Relaxed structures from a DFT study of these cases:
- Al on In's site with added H near the interface of amorphous HfO2 on amorphous In3GaZn2O8
- Al on In's site near the interface of amorphous HfO2 on amorphous In3GaZn2O8

They can include metastable forms and reference structures, such as a clean host or a free molecule. Learned potentials proposed many of the starting structures, and made any amorphous part.

A periodic cell (Ga10HHf40In30O160Zn20, charge +1), relaxed in r2SCAN:
261
Lattice="11 0 0 0 11 0 0 0 26.6804" pbc="T T T"
O 4.317 5.739 0.336
In 1.708 9.265 0.259
O 5.047 0.016 0.514
Ga 0.825 4.093 0.733
O 3.448 8.26 0.729
In 9.603 1.852 0.926
O 10.498 5.406 0.912
Zn 5.013 1.883 1.07
O 0.38 7.798 1.13
O 6.966 5.309 1.423
Zn 6.883 7.403 1.428
O 7.401 9.651 1.472
O 8.832 7.342 1.614
In 9.593 9.394 1.784
O 0.533 2.635 1.894
In 4.84 9.503 1.949
O 0.674 10.224 1.899
In 1.835 0.977 1.998
O 1.91 5.028 2.025
In 3.63 6.502 2.115
Zn 7.186 0.435 2.224
In 8.844 5.262 2.319
O 9.205 0.419 2.443
O 3.527 2.178 2.413
Zn 5.867 4.127 2.426
Ga 0.701 6.454 2.394
O 6.368 2.28 2.504
O 9.094 3.206 2.758
O 5.356 7.604 2.763
O 3.11 10.426 2.917
Zn 2.99 3.793 3.339
O 2.083 7.326 3.298
O 4.561 5.014 3.487
O 5.77 10.71 3.519
O 10.492 5.881 3.663
In 1.53 9.249 3.672
Zn 4.243 0.872 3.792
Zn 7.685 2.449 3.949
In 10.947 3.463 3.944
O 10.241 9.105 3.898
O 0.685 1.329 4.175
O 7.867 5.621 4.242
In 9.931 0.188 4.443
In 9.192 7.378 4.623
In 5.747 6.572 4.666
O 7.977 0.705 4.911
O 1.833 3.835 4.892
O 7.244 8.095 4.869
In 6.621 9.952 5.3
O 3.513 1.395 5.454
O 9.786 3.683 5.649
O 7.03 3.109 5.68
O 3.825 6.912 5.687
O 1.837 9.274 5.722
Ga 8.07 4.662 5.867
In 1.534 1.446 6.117
In 2.613 5.27 6.231
O 4.719 9.734 6.314
O 10.65 0.174 6.429
O 6.299 5.516 6.387
O 9.839 7.928 6.522
Ga 3.336 8.481 6.515
Zn 0.183 9.236 6.726
Ga 4.223 0.435 6.864
In 7.616 1.427 6.917
Zn 5.486 3.588 6.888
O 7.49 10.347 7.18
O 5.558 1.552 7.421
O 3.801 4.215 7.526
O 8.798 5.332 7.473
O 1.013 5.597 7.463
In 10.577 4.042 7.655
O 2.708 0.355 7.884
O 0.851 2.324 7.911
Ga 9.145 7.073 7.952
O 9.031 2.361 8.076
H 1.44 10.488 8.094
Zn 6.37 6.066 8.193
O 2.893 8.128 8.278
In 10.289 0.656 8.497
O 0.695 9.972 8.531
O 6.327 4.046 8.814
O 7.547 7.571 8.781
Zn 1.502 6.794 8.951
In 7.098 9.721 9.098
Zn 2.163 1.917 9.331
O 10.425 7.043 9.298
Zn 5.466 1.299 9.427
In 4.3 4.454 9.577
In 2.848 9.745 9.634
O 4.993 10.364 9.638
O 7.336 0.999 9.687
In 8.03 3.374 9.742
O 9.236 9.965 9.651
O 10.07 4.239 9.785
O 4.022 2.419 9.886
O 5.306 6.397 9.857
O 2.635 5.708 10.245
Ga 10.46 8.737 10.379
O 10.472 1.185 10.482
O 1.299 8.224 10.642
O 2.335 0.426 10.729
Ga 9.819 5.881 10.779
In 7.051 7.069 11.009
O 1.688 2.953 11.161
O 8.028 5.247 11.163
In 3.844 7.127 11.206
O 6.743 9.115 11.167
In 8.609 0.531 11.271
O 9.198 7.635 11.401
In 10.634 3.019 11.565
O 3.628 9.105 11.636
Ga 5.238 10.118 11.617
O 8.503 2.67 11.715
Zn 0.799 0.377 11.852
In 3.588 1.908 11.924
O 4.088 4.1 12.05
In 2.045 4.776 12.106
O 10.786 9.717 12.15
O 5.466 0.899 12.243
O 10.891 5.222 12.169
O 5.484 6.746 12.578
In 1.37 8.366 12.783
Zn 8.072 4.175 12.899
O 10.825 1.516 13.13
O 2.623 6.61 13.13
O 8.11 10.707 13.066
In 9.159 8.796 13.191
Ga 5.032 5.074 13.265
O 2.618 0.976 13.546
O 5.258 9.852 13.679
O 6.421 4.043 13.801
O 1.256 3.918 13.947
O 10.76 7.484 13.868
Zn 5.903 8.04 14.035
O 7.75 7.687 14.107
Hf 6.38 0.447 14.247
Zn 3.414 10.366 14.341
O 9.215 4.565 14.404
Hf 10.988 5.567 14.382
Zn 9.789 0.715 14.672
Hf 1.198 2.016 14.69
O 2.275 8.766 14.657
O 4.326 5.298 14.978
O 5.19 1.93 15.103
O 8.091 0.457 15.411
Hf 3.152 6.999 15.357
O 0.491 10.929 15.359
Zn 8.298 6.698 15.607
O 10.453 2.418 15.657
O 4.906 7.981 15.691
Hf 5.817 3.898 15.787
O 1.503 5.91 15.823
O 2.464 2.373 16.227
O 10.013 5.943 16.247
O 5.864 10.768 16.183
O 3.12 10.717 16.281
O 7.482 2.812 16.384
Hf 9.268 3.849 16.436
O 6.925 5.467 16.388
Hf 1.367 9.739 16.676
Hf 4.339 1.201 16.862
O 7.649 7.953 17.057
Hf 5.824 8.947 17.224
Hf 7.795 0.928 17.338
O 2.506 7.835 17.272
O 4.647 3.417 17.351
O 10.804 8.293 17.368
O 0.149 4.116 17.589
Hf 0.657 6.421 17.656
O 9.487 10.696 17.664
Hf 2.032 3.324 17.912
O 9.253 2.1 18.234
O 8.631 4.665 18.206
O 5.946 1.285 18.32
Hf 9.052 8.818 18.34
Hf 7.077 6.03 18.36
O 5.311 7.402 18.442
O 4.494 9.924 18.527
O 7.233 10.04 18.532
O 1.295 10.679 18.466
O 3.365 1.881 18.677
O 2.192 5.195 18.714
O 0.903 2.146 19.124
Hf 10.492 0.578 19.23
Hf 5.237 3.007 19.449
Hf 10.055 3.696 19.434
O 5.981 4.823 19.355
Hf 3.606 8.166 19.38
O 10.682 5.886 19.497
O 8.346 7.202 19.497
O 1.491 7.733 19.735
O 10.017 9.496 19.999
Hf 5.907 10.72 20.049
Hf 2.504 0.681 20.096
O 6.829 2.441 20.503
Hf 1.528 5.792 20.639
O 4.518 1.052 20.734
O 9.825 1.956 20.699
O 8.713 4.515 20.73
O 3.624 6.593 20.658
O 2.719 9.716 20.738
O 5.087 9.056 20.916
O 0.637 0.193 21.005
O 0.487 4.005 21.034
O 4.277 3.7 21.136
Hf 9.291 6.361 21.146
Hf 0.703 9.083 21.194
O 7.338 10.68 21.396
O 2.295 1.935 21.716
O 0.1 6.993 21.879
Hf 7.486 3.491 21.991
Hf 0.313 2.153 22.079
O 8.022 7.623 22.096
Hf 4.393 5.502 22.214
O 6.405 5.209 22.385
O 2.254 5.647 22.535
Hf 3.903 9.141 22.597
Hf 4.143 2.16 22.653
Hf 8.202 9.535 22.67
O 1.959 8.571 22.826
O 10.216 9.41 22.798
O 4.179 0.041 23.117
O 8.848 5.38 23.086
O 6.182 2.369 23.252
O 8.891 2.617 23.273
O 4.8 7.373 23.279
O 4.027 4.062 23.62
O 0.598 0.68 23.724
O 0.434 3.261 23.807
Hf 7.244 6.596 23.804
Hf 1.343 6.874 23.824
O 7.26 8.656 24.269
O 8.605 10.926 24.261
Hf 9.72 4.206 24.531
O 3.208 1.851 24.563
Hf 7.511 1.71 24.676
Hf 10.501 10.258 24.69
O 6.119 0.194 24.92
O 10.916 5.918 24.902
O 3.733 9.203 24.862
O 5.741 5.794 25.005
O 2.789 6.305 25.052
O 0.571 8.508 25.242
Hf 4.111 0.126 25.261
Hf 1.167 1.902 25.267
O 8.045 3.51 25.495
O 8.384 6.28 25.504
Hf 3.854 4.315 25.591
Hf 4.468 7.382 25.595
Hf 7.266 9.892 26.071
O 10.826 0.581 26.198
O 10.593 3.14 26.184
O 9.275 9.152 26.22
O 5.289 3.15 26.349
O 2.163 3.518 26.285
Zn 6.758 4.69 26.295
Hf 10.019 7.119 26.345
O 2.366 0.321 26.506
O 7.901 0.968 26.647
O 6.019 8.297 26.563

A periodic cell (Ga10HHf40In30O160Zn20, charge +1), relaxed in r2SCAN:
261
Lattice="11 0 0 0 11 0 0 0 26.6804" pbc="T T T"
O 7.908 0.956 0.018
In 1.736 9.257 0.239
O 4.332 5.732 0.341
O 5.045 0.006 0.546
Ga 0.858 4.078 0.747
O 3.462 8.254 0.77
In 9.64 1.823 0.947
O 10.536 5.398 0.928
Zn 5.053 1.882 1.05
O 0.416 7.79 1.144
O 6.984 5.307 1.441
Zn 6.924 7.418 1.448
O 7.45 9.62 1.478
O 8.876 7.332 1.659
In 9.646 9.387 1.803
O 0.574 2.626 1.927
O 0.734 10.209 1.907
In 1.883 0.959 2.014
In 4.854 9.497 1.98
O 1.942 5.024 2.05
In 3.656 6.492 2.126
Zn 7.237 0.42 2.19
In 8.872 5.238 2.315
O 3.556 2.183 2.392
Zn 5.907 4.106 2.445
Ga 0.731 6.448 2.407
O 9.259 0.393 2.495
O 6.356 2.247 2.558
O 9.106 3.177 2.753
O 5.38 7.595 2.787
O 3.149 10.431 3.019
Zn 3.017 3.781 3.348
O 2.104 7.314 3.359
O 4.584 5.001 3.491
O 5.843 10.69 3.521
O 10.536 5.84 3.674
In 1.572 9.241 3.7
Zn 4.377 0.936 3.752
In 10.96 3.433 3.941
O 10.353 9.082 3.931
Zn 7.731 2.38 3.968
O 0.734 1.3 4.224
O 7.907 5.59 4.231
In 10.004 0.146 4.534
In 5.808 6.542 4.646
In 9.266 7.343 4.626
O 1.863 3.764 4.928
O 7.321 8.065 4.858
O 8.059 0.676 4.97
In 6.712 9.928 5.29
O 3.645 1.448 5.415
O 7.072 3.053 5.692
O 9.822 3.657 5.652
O 3.872 6.842 5.737
Ga 8.092 4.617 5.845
O 1.949 9.188 5.91
In 1.658 1.611 6.11
In 2.628 5.216 6.27
O 6.311 5.46 6.346
O 4.799 9.664 6.296
H 2.161 10.061 6.384
O 10.786 0.086 6.51
O 9.899 7.904 6.522
Ga 3.569 8.336 6.707
Ga 4.305 0.401 6.798
Zn 5.5 3.545 6.859
In 7.654 1.406 6.997
Zn 0.18 9.198 7.015
O 7.493 10.329 7.194
O 5.575 1.531 7.427
O 8.79 5.324 7.44
O 2.648 0.118 7.526
O 3.818 4.148 7.526
O 1.01 5.576 7.461
In 10.553 4.028 7.688
O 0.927 2.36 7.925
Ga 9.111 7.074 7.926
O 9.122 2.321 8.089
Zn 6.453 6.005 8.155
O 3.03 8.07 8.458
In 10.412 0.61 8.554
O 7.522 7.581 8.725
O 6.367 4.018 8.785
O 0.554 9.734 8.868
Zn 1.386 6.677 9.03
In 7.054 9.709 9.099
O 10.372 7.032 9.266
Zn 5.425 1.324 9.44
In 2.671 9.972 9.422
Zn 2.038 2.172 9.476
O 4.905 10.408 9.549
In 4.371 4.436 9.583
O 7.301 1.139 9.682
O 9.109 10.04 9.711
In 8.048 3.341 9.766
O 10.054 4.259 9.807
O 5.338 6.376 9.756
O 3.973 2.438 9.888
O 2.681 5.63 10.191
Ga 10.525 8.791 10.279
O 10.471 1.259 10.505
O 2.273 0.553 10.665
In 3.754 7.355 10.682
O 1.271 7.874 10.745
Ga 9.786 5.93 10.791
In 6.989 7.073 11.047
O 6.567 9.094 11.099
In 8.589 0.565 11.245
O 1.642 3.029 11.23
O 7.994 5.269 11.158
O 9.143 7.684 11.33
O 3.463 9.184 11.53
Ga 5.096 10.14 11.562
In 10.599 3.072 11.679
O 8.485 2.692 11.77
Zn 0.784 0.396 11.868
In 3.568 1.958 11.959
O 4.055 4.095 12.072
In 2.046 4.87 12.102
O 10.833 9.697 12.059
O 5.417 0.903 12.193
O 10.863 5.266 12.176
O 5.238 6.832 12.447
In 1.357 8.339 12.798
Zn 8.08 4.247 12.912
O 8.04 10.671 13.002
In 9.126 8.8 13.119
O 10.781 1.494 13.16
Ga 4.977 5.168 13.217
O 2.285 6.501 13.426
O 2.561 0.972 13.523
O 5.17 9.865 13.631
O 6.4 4.169 13.749
O 1.197 3.9 13.934
O 10.673 7.563 13.92
Zn 5.805 8.041 13.947
O 7.66 7.644 13.975
Hf 6.353 0.418 14.201
O 9.257 4.62 14.393
Hf 0.054 5.645 14.394
Zn 3.364 10.378 14.355
Zn 9.775 0.715 14.715
Hf 1.167 2.036 14.699
O 2.245 8.778 14.699
O 5.202 1.947 15.041
O 4.326 5.323 14.969
O 8.064 0.412 15.382
Hf 3.11 6.972 15.386
O 0.476 10.943 15.378
Zn 8.287 6.73 15.516
O 10.423 2.421 15.685
Hf 5.831 3.915 15.724
O 4.879 7.99 15.656
O 1.508 5.846 15.941
O 5.824 10.773 16.148
O 2.463 2.414 16.212
O 7.497 2.808 16.331
O 10.008 5.985 16.256
O 3.097 10.762 16.294
Hf 9.257 3.899 16.412
O 6.974 5.453 16.356
Hf 1.358 9.746 16.67
Hf 4.341 1.246 16.823
O 7.638 7.958 17.013
Hf 5.801 8.944 17.183
Hf 7.787 0.935 17.311
O 4.699 3.415 17.313
O 2.501 7.845 17.313
O 10.798 8.308 17.379
O 0.102 4.114 17.613
O 9.479 10.696 17.649
Hf 0.624 6.438 17.697
Hf 1.983 3.331 17.908
O 8.608 4.648 18.214
O 5.941 1.286 18.3
O 9.21 2.074 18.277
Hf 7.069 6.029 18.328
Hf 9.028 8.821 18.319
O 5.298 7.391 18.407
O 4.487 9.902 18.524
O 7.218 10.039 18.504
O 1.285 10.677 18.475
O 3.356 1.913 18.665
O 2.174 5.172 18.748
O 0.878 2.135 19.125
Hf 10.47 0.563 19.237
O 5.972 4.833 19.345
Hf 3.586 8.147 19.345
Hf 5.236 3.013 19.424
Hf 10.022 3.675 19.442
O 10.659 5.869 19.523
O 8.333 7.197 19.478
O 1.462 7.71 19.738
O 10.002 9.489 19.992
Hf 5.9 10.703 20.028
Hf 2.499 0.671 20.066
O 6.812 2.439 20.507
O 4.51 1.033 20.718
O 9.815 1.939 20.726
Hf 1.513 5.773 20.654
O 3.613 6.596 20.663
O 2.713 9.698 20.723
O 8.703 4.509 20.754
O 5.091 9.046 20.915
O 0.638 0.182 21.006
O 0.477 3.986 21.047
O 4.287 3.69 21.135
Hf 9.278 6.359 21.14
Hf 0.696 9.074 21.186
O 7.333 10.667 21.385
O 2.302 1.919 21.707
O 0.087 6.981 21.896
Hf 7.475 3.473 21.999
Hf 0.323 2.14 22.075
O 8.014 7.623 22.1
Hf 4.396 5.491 22.2
O 6.409 5.201 22.396
O 2.259 5.632 22.545
Hf 4.146 2.142 22.639
Hf 3.904 9.127 22.575
Hf 8.194 9.537 22.672
O 1.955 8.562 22.821
O 10.207 9.413 22.8
O 4.199 0.019 23.124
O 8.856 5.381 23.113
O 6.183 2.35 23.273
O 8.877 2.612 23.3
O 4.794 7.369 23.29
O 4.035 4.052 23.617
O 0.611 0.664 23.736
O 0.436 3.239 23.817
Hf 7.258 6.588 23.81
Hf 1.351 6.866 23.823
O 7.269 8.647 24.282
O 8.602 10.921 24.288
Hf 9.733 4.19 24.54
O 3.216 1.834 24.558
Hf 7.507 1.715 24.707
Hf 10.505 10.248 24.689
O 10.928 5.907 24.913
O 3.713 9.194 24.892
O 6.129 0.184 24.957
O 5.754 5.791 25.011
O 2.799 6.3 25.064
O 0.581 8.497 25.247
Hf 4.123 0.114 25.263
Hf 1.183 1.889 25.273
O 8.072 3.502 25.537
O 8.392 6.287 25.535
Hf 3.877 4.31 25.586
Hf 4.479 7.376 25.599
Hf 7.29 9.868 26.079
O 10.841 0.564 26.21
O 10.622 3.127 26.209
O 9.3 9.136 26.235
O 5.325 3.143 26.333
O 2.191 3.507 26.295
Zn 6.784 4.708 26.305
Hf 10.044 7.108 26.355
O 2.385 0.322 26.522
O 6.027 8.291 26.583

A periodic cell (Ga10HHf40In30O160Zn20, charge +1), relaxed in r2SCAN:
261
Lattice="11 0 0 0 11 0 0 0 26.6804" pbc="T T T"
In 1.704 9.263 0.249
O 4.333 5.75 0.331
O 5.044 0.035 0.512
Ga 0.829 4.097 0.735
O 3.449 8.275 0.724
In 9.61 1.855 0.929
O 10.49 5.407 0.899
Zn 5.039 1.903 1.072
O 0.375 7.808 1.141
O 6.98 5.315 1.415
Zn 6.881 7.401 1.433
O 7.385 9.668 1.476
O 8.829 7.354 1.648
In 9.587 9.403 1.778
In 1.87 0.98 1.949
O 0.567 2.635 1.915
In 4.851 9.523 1.946
O 0.669 10.244 1.883
O 1.924 5.074 1.972
In 3.628 6.529 2.101
Zn 7.182 0.451 2.232
In 8.857 5.241 2.312
O 9.201 0.421 2.438
O 3.55 2.186 2.415
Ga 0.705 6.463 2.406
O 6.397 2.31 2.491
Zn 5.889 4.156 2.454
O 9.126 3.192 2.762
O 5.348 7.625 2.761
O 3.108 10.438 2.91
Zn 3.002 3.822 3.286
O 2.082 7.35 3.31
O 4.569 5.049 3.484
O 5.757 10.74 3.527
O 10.479 5.894 3.649
In 1.51 9.274 3.642
Zn 4.213 0.881 3.822
O 10.234 9.123 3.911
Zn 7.698 2.469 3.952
In 10.983 3.423 3.98
O 7.845 5.602 4.225
O 0.679 1.299 4.258
In 9.909 0.201 4.438
In 9.148 7.369 4.55
In 5.715 6.595 4.674
O 1.844 3.977 4.786
O 7.22 8.109 4.837
O 7.968 0.714 4.909
In 6.606 9.962 5.298
O 3.483 1.365 5.496
O 9.778 3.668 5.641
O 7.029 3.116 5.68
O 3.786 6.963 5.719
O 1.782 9.417 5.715
Ga 8.073 4.665 5.861
In 1.529 1.089 6.208
In 2.605 5.269 6.222
O 4.71 9.738 6.332
O 6.3 5.54 6.378
O 10.567 0.082 6.486
O 9.806 7.795 6.469
Ga 3.275 8.547 6.493
Zn 0.054 9.178 6.627
Ga 4.266 0.456 6.903
In 7.637 1.436 6.918
Zn 5.495 3.61 6.888
O 7.473 10.355 7.175
O 5.585 1.586 7.43
O 3.823 4.256 7.523
O 8.778 5.247 7.504
O 1.015 5.52 7.489
In 10.584 3.959 7.652
O 2.755 0.276 7.929
O 0.852 2.206 7.904
Ga 9.145 6.988 7.943
O 9.07 2.326 8.071
Zn 6.348 6.069 8.191
O 2.689 8.239 8.243
H 1.262 9.077 8.45
In 10.305 0.6 8.531
O 0.402 9.543 8.623
O 6.328 4.064 8.831
O 7.559 7.552 8.762
Zn 1.47 6.681 9.007
In 7.122 9.694 9.089
Zn 2.146 1.916 9.344
O 10.419 6.968 9.289
Zn 5.505 1.357 9.445
In 4.312 4.451 9.582
In 3.005 9.854 9.6
O 5.092 10.401 9.623
O 7.36 1.115 9.707
In 8.041 3.352 9.742
O 9.164 10.011 9.702
O 10.079 4.202 9.797
O 5.269 6.443 9.836
O 4.012 2.413 9.884
O 2.649 5.658 10.252
Ga 10.508 8.726 10.278
O 10.507 1.161 10.489
O 2.333 0.428 10.734
O 1.343 8.089 10.695
Ga 9.813 5.86 10.785
In 7.034 7.05 10.994
O 1.696 2.943 11.174
O 8.019 5.231 11.163
In 3.784 7.145 11.205
O 6.777 9.103 11.179
In 8.614 0.538 11.277
O 9.198 7.626 11.346
In 10.646 3.002 11.576
O 3.684 9.141 11.578
Ga 5.298 10.117 11.644
O 8.533 2.666 11.743
Zn 0.81 0.345 11.873
In 3.594 1.903 11.933
O 4.092 4.082 12.064
In 2.049 4.76 12.128
O 10.789 9.686 12.089
O 5.484 0.905 12.249
O 10.892 5.212 12.178
O 5.456 6.747 12.561
In 1.319 8.326 12.794
Zn 8.07 4.167 12.903
O 10.83 1.488 13.137
O 2.623 6.596 13.144
In 9.128 8.779 13.116
O 8.117 10.709 13.076
Ga 5.029 5.079 13.265
O 2.618 0.966 13.548
O 5.266 9.849 13.683
O 6.419 4.051 13.807
O 10.714 7.473 13.876
O 1.246 3.903 13.958
Zn 5.897 8.025 14.028
O 7.743 7.673 14.085
Hf 6.383 0.449 14.259
Zn 3.41 10.352 14.335
O 9.209 4.558 14.414
Hf 10.976 5.557 14.385
O 2.264 8.757 14.644
Zn 9.782 0.695 14.67
Hf 1.19 2 14.698
O 4.326 5.298 14.982
O 5.189 1.931 15.106
O 8.088 0.456 15.423
Hf 3.148 6.994 15.354
O 0.488 10.922 15.365
Zn 8.301 6.706 15.595
O 10.444 2.409 15.66
O 4.9 7.982 15.686
Hf 5.814 3.9 15.789
O 1.496 5.909 15.82
O 2.462 2.362 16.23
O 5.857 10.767 16.186
O 10.006 5.939 16.255
O 3.119 10.709 16.277
O 7.476 2.811 16.392
Hf 9.263 3.845 16.44
O 6.93 5.466 16.387
Hf 1.367 9.733 16.681
Hf 4.333 1.198 16.861
O 7.648 7.954 17.052
Hf 5.821 8.945 17.219
Hf 7.793 0.93 17.346
O 2.502 7.834 17.27
O 4.638 3.418 17.352
O 10.802 8.29 17.371
O 0.148 4.113 17.589
Hf 0.652 6.417 17.653
O 9.486 10.696 17.668
Hf 2.033 3.323 17.912
O 9.252 2.099 18.239
O 8.63 4.661 18.212
O 5.942 1.285 18.322
Hf 9.05 8.817 18.339
Hf 7.078 6.029 18.356
O 5.309 7.402 18.439
O 4.491 9.922 18.526
O 7.23 10.039 18.531
O 1.295 10.678 18.468
O 3.364 1.88 18.678
O 2.191 5.195 18.713
O 0.903 2.146 19.127
Hf 10.492 0.577 19.232
Hf 5.235 3.008 19.447
Hf 10.056 3.696 19.436
O 5.98 4.824 19.351
Hf 3.606 8.165 19.379
O 10.683 5.886 19.498
O 8.345 7.202 19.495
O 1.493 7.734 19.738
O 10.016 9.495 20
Hf 5.904 10.719 20.047
Hf 2.503 0.682 20.097
O 6.829 2.445 20.502
Hf 1.529 5.793 20.638
O 4.518 1.054 20.733
O 9.825 1.956 20.702
O 8.718 4.517 20.736
O 3.625 6.592 20.657
O 2.719 9.717 20.74
O 5.086 9.054 20.915
O 0.637 0.194 21.006
O 0.49 4.006 21.036
O 4.279 3.702 21.137
Hf 9.293 6.364 21.145
Hf 0.702 9.084 21.195
O 7.337 10.682 21.392
O 2.295 1.937 21.716
O 0.101 6.994 21.88
Hf 7.485 3.493 21.99
Hf 0.314 2.155 22.078
O 8.023 7.627 22.095
Hf 4.396 5.504 22.215
O 6.408 5.214 22.382
O 2.256 5.649 22.535
Hf 3.902 9.146 22.595
Hf 4.145 2.163 22.65
Hf 8.2 9.539 22.668
O 1.958 8.575 22.829
O 10.215 9.412 22.799
O 4.188 0.044 23.114
O 8.852 5.386 23.091
O 6.183 2.373 23.253
O 8.891 2.623 23.276
O 4.796 7.378 23.279
O 4.027 4.066 23.621
O 0.596 0.682 23.721
O 0.433 3.263 23.809
Hf 7.25 6.601 23.803
Hf 1.344 6.876 23.821
O 7.26 8.661 24.268
O 8.606 10.931 24.26
Hf 9.722 4.211 24.534
O 3.204 1.849 24.555
Hf 7.512 1.717 24.678
Hf 10.498 10.263 24.688
O 6.123 0.197 24.919
O 10.919 5.922 24.904
O 3.734 9.21 24.861
O 5.746 5.801 24.997
O 2.791 6.311 25.055
O 0.566 8.509 25.243
Hf 4.117 0.133 25.256
Hf 1.168 1.907 25.261
O 8.05 3.517 25.5
O 8.386 6.294 25.508
Hf 3.854 4.325 25.591
Hf 4.475 7.389 25.588
Hf 7.266 9.898 26.073
O 10.829 0.586 26.195
O 10.601 3.142 26.194
O 9.273 9.157 26.227
O 5.292 3.153 26.331
O 2.169 3.512 26.289
Zn 6.751 4.691 26.294
Hf 10.022 7.118 26.349
O 2.368 0.323 26.5
O 7.906 0.974 26.645
O 6.022 8.302 26.565
